Relaxed structures: P63/mmc Mg(0001) on P63/mmc Ti2GaC(0001)

1 cell of Mg(0001) on 1 of Ti2GaC(0001), with [1-210] along [11-20]; the film is strained by −2.5% and −2.5% in the plane and +1.3% along its normal. The learned potential PET-MAD placed the film on the substrate, for up to three pairs of terminations. DFT then relaxed up to 6 Å on each side of the interface, with the rest of the substrate held and the rest of the film rigid, and the same atoms of each slab alone.

The interface (C2Ga2Mg5Ti4), relaxed in r2SCAN+rVV10:
13
Lattice="3.0644 0 0 -1.5322 2.6538 0 0 0 38.4" pbc="T T F"
Ga 0.001 1.769 7.215
Ti 1.53 0.885 9.34
C 1.53 2.653 10.497
Ti -0.002 1.769 11.637
Ga 1.532 0.885 13.796
Ti -0.002 1.77 15.972
C 3.062 0 17.119
Ti 1.527 0.887 18.242
Mg 0 1.767 20.759
Mg 1.53 0.879 23.335
Mg 0.005 1.758 25.906
Mg 1.54 0.874 28.53
Mg 0.005 1.758 31.177

The strained slab of P63/mmc Mg(0001) alone (Mg5), relaxed in r2SCAN+rVV10:
5
Lattice="3.0644 0 0 -1.5322 2.6538 0 0 0 24" pbc="T T F"
Mg -0.016 1.763 6.737
Mg 1.516 0.879 9.382
Mg -0.011 1.765 11.992
Mg 1.523 0.88 14.616
Mg -0.012 1.765 17.263

The interface (C2Ga2Mg5Ti4), relaxed in r2SCAN+rVV10:
13
Lattice="3.0644 0 0 -1.5322 2.6538 0 0 0 38.4" pbc="T T F"
Ti 0.001 1.769 7.353
C -1.53 2.653 8.497
Ti 1.535 0.885 9.638
Ga 0 1.769 11.801
Ti 1.527 0.887 13.976
C 3.059 0.002 15.115
Ti -0.007 1.772 16.259
Ga 1.527 0.887 18.391
Mg -0.008 1.773 20.6
Mg 1.518 0.896 23.197
Mg -0.008 1.778 25.782
Mg 1.526 0.893 28.406
Mg -0.008 1.778 31.053
